Relaxed point defects in BS2 (P21/c)

Each is one defect in a periodic cell, named by the atoms that it adds and removes. Nearby atoms may have rearranged, and its site needn't be the most stable one. Unless it was free, the lattice is the bulk crystal's, which may come from another functional.

Cl in place of one S atom (B24ClS47, charge -1), loosely relaxed in r2SCAN+rVV10:
72
Lattice="0 10.5441 0 10.013 0 6.8455 10.4029 0 -6.7604" pbc="T T T"
B 8.367 3.865 -5.17
S 8.955 8.449 -5.24
B 9.349 6.693 -5.088
S 11.074 0.348 -5.002
B 9.611 1.412 -5.04
S 10.016 3.183 -4.974
B 10.58 9.146 -4.909
S 11.042 6.184 -4.784
S 11.976 8.03 -4.7
S 9.34 10.125 -2.081
S 5.075 2.573 -1.915
S 5.982 4.468 -1.856
B 7.819 9.389 -1.851
B 6.493 1.471 -1.76
S 11.975 2.484 -1.843
S 12.92 4.33 -1.767
S 6.145 10.248 -1.768
S 12.934 10.163 -1.799
B 13.383 1.375 -1.736
S 13.997 7.335 -1.707
S 7.462 7.53 -1.746
B 14.396 9.108 -1.651
S 15.038 2.059 -1.573
B 14.631 3.827 -1.614
B 7.671 3.961 -1.602
S 8.118 2.218 -1.55
S 2.461 4.915 -1.458
S 16.092 4.897 -1.484
B 9.021 6.699 -1.484
B 15.643 6.653 -1.533
S 2.479 9.62 -1.503
S 16.106 9.613 -1.455
S 9.202 4.905 -1.392
S 3.419 7.777 -1.428
S 17.043 7.767 -1.395
Cl 10.617 7.383 -1.244
S 10.2 2.701 1.51
S 3.383 2.759 1.53
S 16.98 2.754 1.527
S 4.329 0.92 1.565
S 11.142 0.859 1.568
S 17.913 0.91 1.611
B 4.787 3.875 1.635
S 4.319 5.627 1.597
S 17.918 5.613 1.585
S 5.375 8.471 1.636
B 6.04 1.428 1.726
B 11.595 3.813 1.699
S 11.125 5.562 1.721
B 5.773 6.703 1.716
B 12.847 1.364 1.786
S 6.443 3.199 1.779
B 12.58 6.638 1.804
S 12.178 8.408 1.752
B 7.028 9.151 1.81
S 14.3 0.295 1.944
S 7.494 0.358 1.864
S 13.248 3.134 1.861
S 14.292 6.131 1.946
S 7.478 6.195 1.918
B 13.834 9.087 1.899
S 8.423 8.034 1.974
S 15.235 7.972 2.02
S 8.387 2.507 4.901
B 9.788 1.395 5.046
S 9.325 4.35 4.981
S 9.331 10.187 4.974
S 10.371 7.349 5.129
S 11.438 2.074 5.242
B 11.03 3.843 5.198
B 10.782 9.117 5.158
B 12.022 6.67 5.308

Cl in place of one S atom (B24ClS47, atomic moments summing to 0.7 μB), loosely relaxed in r2SCAN+rVV10:
72
Lattice="0 10.5441 0 10.013 0 6.8455 10.4029 0 -6.7604" pbc="T T T"
B 8.385 3.866 -5.174
B 9.367 6.691 -5.084
S 8.965 8.462 -5.135
B 9.634 1.417 -5.049
S 10.038 3.188 -5
B 10.619 9.138 -4.951
S 11.089 0.345 -4.914
S 11.073 6.181 -4.877
S 12.018 8.021 -4.802
S 12.003 2.501 -1.863
S 5.086 2.588 -1.912
B 6.468 1.453 -1.776
S 12.94 4.347 -1.791
S 6.037 4.436 -1.846
S 6.08 10.227 -1.819
S 12.947 10.175 -1.798
B 13.405 1.385 -1.738
B 7.734 3.922 -1.653
S 13.998 7.34 -1.7
S 7.358 7.481 -1.703
B 7.66 9.309 -1.678
S 15.058 2.067 -1.567
S 8.114 2.15 -1.596
B 14.649 3.836 -1.615
B 14.404 9.11 -1.646
S 2.472 4.916 -1.493
S 9.249 4.905 -1.506
S 16.106 4.906 -1.474
B 8.955 6.684 -1.546
B 15.649 6.66 -1.524
S 2.475 9.62 -1.504
S 16.111 9.621 -1.453
S 9.23 10.073 -1.531
Cl 10.498 7.524 -1.418
S 3.417 7.778 -1.429
S 17.048 7.777 -1.388
S 10.196 2.714 1.523
S 3.388 2.755 1.506
S 16.996 2.751 1.546
S 4.332 0.913 1.562
S 11.139 0.873 1.592
S 17.937 0.909 1.622
B 4.791 3.869 1.634
S 4.324 5.622 1.583
S 11.125 5.583 1.646
S 17.929 5.618 1.608
B 6.04 1.422 1.749
B 11.594 3.831 1.669
B 5.778 6.694 1.724
S 12.176 8.425 1.716
S 5.375 8.464 1.663
B 12.845 1.385 1.779
S 6.445 3.192 1.799
S 13.249 3.155 1.83
B 12.58 6.655 1.771
B 7.029 9.141 1.843
S 7.492 0.35 1.897
S 14.299 0.312 1.923
S 14.29 6.147 1.944
S 7.486 6.185 1.916
B 13.832 9.103 1.88
S 8.43 8.027 1.984
S 15.233 7.989 2.012
S 8.39 2.507 4.904
B 9.791 1.393 5.044
S 9.333 4.348 4.975
S 9.328 10.186 4.981
S 10.372 7.345 5.098
B 10.779 9.114 5.145
S 11.444 2.071 5.233
B 11.039 3.84 5.181
B 12.024 6.668 5.283

Cl in place of one S atom (B48ClS95, charge +1), loosely relaxed in r2SCAN+rVV10:
144
Lattice="-0.3899 0 13.6058 -10.013 10.5441 -6.8455 -10.013 -10.5441 -6.8455" pbc="T T T"
S -19.338 0.35 -11.828
S -17.502 -0.348 -8.731
B -17.033 1.402 -8.682
S -16.452 -3.19 -8.636
B -16.049 -1.421 -8.584
B -15.779 3.848 -8.56
B -14.799 -3.869 -8.463
S -15.379 2.079 -8.506
S -14.336 -5.622 -8.409
S -14.341 -0.913 -8.397
S -14.331 4.923 -8.405
S -13.4 -2.751 -8.335
S -19.295 0.911 -5.359
S -13.429 2.751 -5.396
B -12.031 -6.679 -5.263
S -12.499 -4.923 -5.314
S -12.488 0.913 -5.339
B -12.031 3.871 -5.261
S -12.497 5.622 -5.308
B -11.048 -3.853 -5.163
S -11.448 -2.08 -5.207
B -17.587 1.419 -5.167
B -11.043 6.694 -5.16
S -11.447 8.463 -5.212
B -10.777 -9.124 -5.134
S -10.377 -7.352 -5.084
B -16.602 -1.406 -5.068
B -10.781 1.425 -5.146
S -17.181 3.188 -5.118
S -10.377 3.191 -5.088
B -9.792 -1.397 -5.04
S -16.133 0.346 -5.015
S -9.326 0.352 -4.987
S -9.335 6.185 -4.97
B -9.793 9.141 -5.036
S -9.341 -4.359 -4.942
S -15.203 -2.527 -4.943
S -8.398 -2.518 -4.88
S -8.396 8.023 -4.899
S -8.418 -8.022 -1.979
S -15.246 2.528 -2.008
S -8.425 2.526 -1.975
S -14.266 -6.186 -1.93
S -7.474 -6.187 -1.913
S -14.343 -0.361 -1.941
S -7.491 -0.348 -1.884
B -13.875 1.397 -1.874
S -14.249 4.334 -1.93
S -7.485 4.365 -1.906
S -13.261 -3.152 -1.831
S -6.443 -3.186 -1.785
B -12.874 -1.37 -1.775
B -7.03 1.408 -1.834
S -13.236 7.332 -1.816
S -12.145 -8.447 -1.691
B -12.57 -6.695 -1.743
B -6.035 -1.419 -1.733
S -12.202 2.003 -1.686
S -5.377 2.082 -1.661
B -12.545 3.809 -1.735
B -5.777 3.852 -1.714
S -11.107 -5.577 -1.582
B -11.668 -3.897 -1.647
B -4.788 -3.871 -1.612
S -17.943 -0.908 -1.597
S -11.187 -0.756 -1.57
S -11.108 4.885 -1.584
B -11.584 6.647 -1.641
S -17.006 -2.747 -1.53
Cl -10.247 -2.701 -1.509
S -3.394 -2.75 -1.48
S -4.329 -0.909 -1.546
S -10.177 7.754 -1.506
S -10.221 -7.793 1.433
S -17.021 2.743 1.387
S -10.225 2.747 1.425
S -3.415 2.749 1.449
S -9.283 -4.922 1.51
S -16.081 0.905 1.458
S -9.281 0.911 1.495
S -2.473 0.912 1.524
B -15.624 3.863 1.527
S -9.293 5.618 1.509
B -8.821 -6.678 1.559
B -14.641 -3.862 1.626
S -15.04 -2.09 1.575
S -8.235 -2.083 1.605
B -8.826 3.867 1.56
S -8.241 8.459 1.607
B -7.827 -3.851 1.663
B -13.388 -1.41 1.746
B -14.375 1.416 1.65
B -7.571 1.421 1.68
S -13.97 3.182 1.704
S -7.172 3.19 1.733
B -7.84 6.689 1.658
S -12.93 -4.373 1.807
B -6.58 -1.4 1.777
S -12.919 0.339 1.793
S -6.116 0.352 1.829
S -12.93 6.18 1.822
S -6.131 6.179 1.847
S -6.121 -4.359 1.855
S -11.987 -2.534 1.869
S -5.184 -2.519 1.92
S -11.99 8.018 1.888
S -12.022 -8.02 4.818
S -12.021 2.524 4.819
S -5.183 2.516 4.847
S -11.081 -6.182 4.884
S -4.258 -0.354 4.928
S -11.09 -0.347 4.902
S -11.079 4.362 4.884
B -10.624 -9.139 4.953
S -10.039 -3.187 5.009
B -10.623 1.406 4.953
B -3.784 1.393 4.982
S -10.04 7.356 4.999
S -8.971 -8.459 5.128
B -9.373 -6.69 5.076
B -9.636 -1.417 5.055
B -2.813 -1.444 5.081
S -8.969 2.084 5.126
B -9.372 3.852 5.074
B -9.638 9.125 5.053
S -7.919 -5.618 5.23
B -8.384 -3.865 5.179
S -7.928 -0.909 5.244
S -7.919 4.926 5.225
B -8.389 6.676 5.175
S -6.986 -2.747 5.313
S -1.103 -0.951 5.272
S -7.012 2.745 8.237
S -6.078 -4.93 8.318
S -6.07 0.907 8.303
S -6.08 5.615 8.321
S -5.028 -2.088 8.42
B -5.614 3.861 8.377
B -4.625 -3.856 8.473
B -4.361 1.414 8.498
B -3.375 -1.409 8.596
S -2.907 0.344 8.646
S -3.961 3.184 8.554
S -1.077 -0.347 11.746

Cl in place of one S atom (B24ClS47, charge +1), loosely relaxed in HSE06:
72
Lattice="0 10.5441 0 10.013 0 6.8455 10.4029 0 -6.7604" pbc="T T T"
B 8.409 3.866 -5.182
B 9.641 1.426 -5.056
B 9.365 6.695 -5.083
S 8.951 8.458 -5.131
S 10.052 3.187 -4.992
B 10.598 9.142 -4.955
S 11.074 0.341 -4.89
S 11.06 6.195 -4.857
S 11.982 8.026 -4.785
S 5.23 2.534 -1.934
S 12.031 2.523 -1.909
S 6.124 10.205 -1.861
B 6.602 1.413 -1.791
B 13.414 1.403 -1.754
S 6.189 4.336 -1.848
S 12.953 4.351 -1.835
S 12.937 10.202 -1.808
B 7.87 3.817 -1.652
S 7.138 7.369 -1.75
S 13.959 7.363 -1.708
B 7.545 9.141 -1.692
B 14.376 9.12 -1.655
S 8.264 2.045 -1.595
S 15.056 2.083 -1.569
B 14.65 3.845 -1.628
B 8.722 6.62 -1.558
S 2.474 4.938 -1.53
S 9.305 4.944 -1.492
S 16.081 4.932 -1.472
B 15.603 6.675 -1.527
S 2.459 9.621 -1.506
S 16.074 9.618 -1.463
S 9.242 9.691 -1.479
S 3.383 7.793 -1.43
Cl 10.13 7.811 -1.402
S 16.994 7.788 -1.391
S 4.353 0.916 1.532
S 3.43 2.744 1.454
S 10.225 2.757 1.506
S 17.035 2.75 1.521
S 11.15 0.928 1.571
S 17.956 0.921 1.594
B 4.817 3.858 1.611
B 11.617 3.868 1.64
S 4.338 5.603 1.551
S 11.138 5.614 1.592
S 17.942 5.613 1.619
S 5.363 8.447 1.649
B 6.049 1.417 1.738
B 5.771 6.685 1.708
B 12.577 6.695 1.746
S 12.163 8.455 1.689
B 12.85 1.425 1.764
S 6.461 3.176 1.799
S 13.26 3.185 1.815
B 7.005 9.13 1.835
S 7.486 0.328 1.882
S 14.285 0.339 1.92
S 7.474 6.185 1.896
S 14.275 6.199 1.938
B 13.808 9.14 1.862
S 8.399 8.015 1.968
S 15.2 8.028 1.997
S 8.432 2.522 4.894
B 9.819 1.406 5.035
S 9.354 4.352 4.966
S 9.337 10.206 4.979
S 10.362 7.363 5.084
B 10.772 9.124 5.136
S 11.462 2.09 5.219
B 11.052 3.851 5.163
B 12.006 6.68 5.265

Cl in place of one S atom (B24ClS47, atomic moments summing to 0.7 μB), relaxed in HSE06:
72
Lattice="0 10.5441 0 10.013 0 6.8455 10.4029 0 -6.7604" pbc="T T T"
B 8.407 3.863 -5.175
B 9.36 6.694 -5.083
S 8.955 8.455 -5.135
B 9.642 1.42 -5.042
S 10.049 3.181 -4.989
S 11.077 0.335 -4.902
S 11.057 6.199 -4.871
B 10.598 9.135 -4.945
S 11.986 8.021 -4.792
S 12.038 2.502 -1.878
S 5.112 2.573 -1.929
S 6.046 4.401 -1.853
B 6.493 1.45 -1.782
S 12.957 4.33 -1.8
S 6.103 10.231 -1.829
S 12.96 10.189 -1.806
B 13.429 1.39 -1.743
B 7.735 3.901 -1.651
S 13.986 7.349 -1.707
S 7.349 7.5 -1.71
B 7.671 9.315 -1.677
S 8.132 2.139 -1.591
S 15.071 2.075 -1.562
B 14.657 3.834 -1.614
B 14.396 9.109 -1.649
S 2.462 4.927 -1.489
S 9.223 4.91 -1.494
S 16.093 4.918 -1.466
B 8.927 6.684 -1.541
B 15.626 6.664 -1.52
S 2.459 9.603 -1.5
S 9.24 10.068 -1.517
Cl 10.445 7.545 -1.405
S 3.383 7.779 -1.419
S 17.015 7.777 -1.372
S 16.095 9.604 -1.444
S 10.226 2.716 1.507
S 3.421 2.753 1.492
S 17.029 2.75 1.533
S 4.347 0.929 1.556
S 11.153 0.892 1.581
S 17.955 0.926 1.616
B 4.811 3.866 1.63
S 4.335 5.61 1.577
S 11.136 5.574 1.638
S 17.941 5.607 1.606
B 11.614 3.83 1.663
B 5.77 6.696 1.721
S 12.165 8.421 1.707
S 5.364 8.457 1.658
B 6.047 1.423 1.752
B 12.851 1.388 1.777
S 13.259 3.149 1.832
S 6.455 3.184 1.803
B 12.572 6.66 1.768
B 7.006 9.138 1.847
S 7.48 0.338 1.906
S 14.285 0.303 1.93
S 7.469 6.202 1.919
B 13.809 9.102 1.882
S 14.273 6.167 1.953
S 8.397 8.026 1.994
S 15.2 7.99 2.027
S 8.423 2.508 4.892
B 9.813 1.397 5.041
S 9.348 4.332 4.97
S 9.339 10.197 4.977
S 10.361 7.353 5.094
B 10.772 9.113 5.143
S 11.455 2.079 5.237
B 11.046 3.839 5.183
B 12.002 6.671 5.286

Cl in place of one S atom (B24ClS47, charge -1), loosely relaxed in HSE06:
72
Lattice="0 10.5441 0 10.013 0 6.8455 10.4029 0 -6.7604" pbc="T T T"
B 8.388 3.863 -5.174
S 8.942 8.444 -5.24
B 9.341 6.697 -5.087
S 11.06 0.336 -4.997
B 9.617 1.416 -5.044
S 10.027 3.178 -4.97
B 10.558 9.142 -4.912
S 11.024 6.202 -4.776
S 11.943 8.031 -4.689
S 9.342 10.119 -2.08
S 12.013 2.485 -1.856
S 5.102 2.571 -1.93
S 5.986 4.437 -1.861
B 7.822 9.395 -1.861
B 6.515 1.472 -1.762
S 12.938 4.312 -1.778
S 12.946 10.175 -1.804
S 6.159 10.257 -1.769
B 13.41 1.378 -1.739
S 13.982 7.343 -1.712
S 7.458 7.543 -1.747
B 14.388 9.106 -1.654
S 15.055 2.065 -1.566
B 14.641 3.824 -1.613
B 7.671 3.945 -1.599
S 8.134 2.214 -1.546
S 2.452 4.926 -1.452
S 16.081 4.908 -1.476
B 8.997 6.699 -1.475
B 15.619 6.656 -1.53
S 2.463 9.603 -1.497
S 16.091 9.594 -1.451
S 9.179 4.908 -1.391
S 3.384 7.777 -1.411
S 17.011 7.765 -1.384
Cl 10.574 7.405 -1.216
S 10.231 2.701 1.498
S 3.416 2.76 1.516
S 17.012 2.755 1.516
S 4.345 0.937 1.558
S 11.156 0.876 1.56
S 17.929 0.929 1.6
B 4.809 3.873 1.633
S 4.331 5.617 1.59
S 17.928 5.604 1.583
S 5.362 8.464 1.631
B 6.047 1.43 1.73
B 11.616 3.809 1.696
S 11.137 5.551 1.721
B 5.767 6.706 1.712
B 12.851 1.367 1.786
S 6.453 3.191 1.788
B 12.572 6.641 1.808
S 12.166 8.402 1.75
B 7.005 9.148 1.813
S 7.481 0.346 1.872
S 14.285 0.285 1.95
S 13.26 3.127 1.862
S 7.463 6.212 1.92
B 13.812 9.084 1.904
S 14.276 6.15 1.961
S 8.391 8.034 1.983
S 15.204 7.973 2.034
S 8.421 2.507 4.887
B 9.812 1.398 5.04
S 9.342 4.333 4.975
S 9.345 10.197 4.962
S 10.359 7.355 5.119
S 11.451 2.082 5.245
B 11.038 3.841 5.2
B 10.776 9.114 5.151
B 12 6.672 5.311
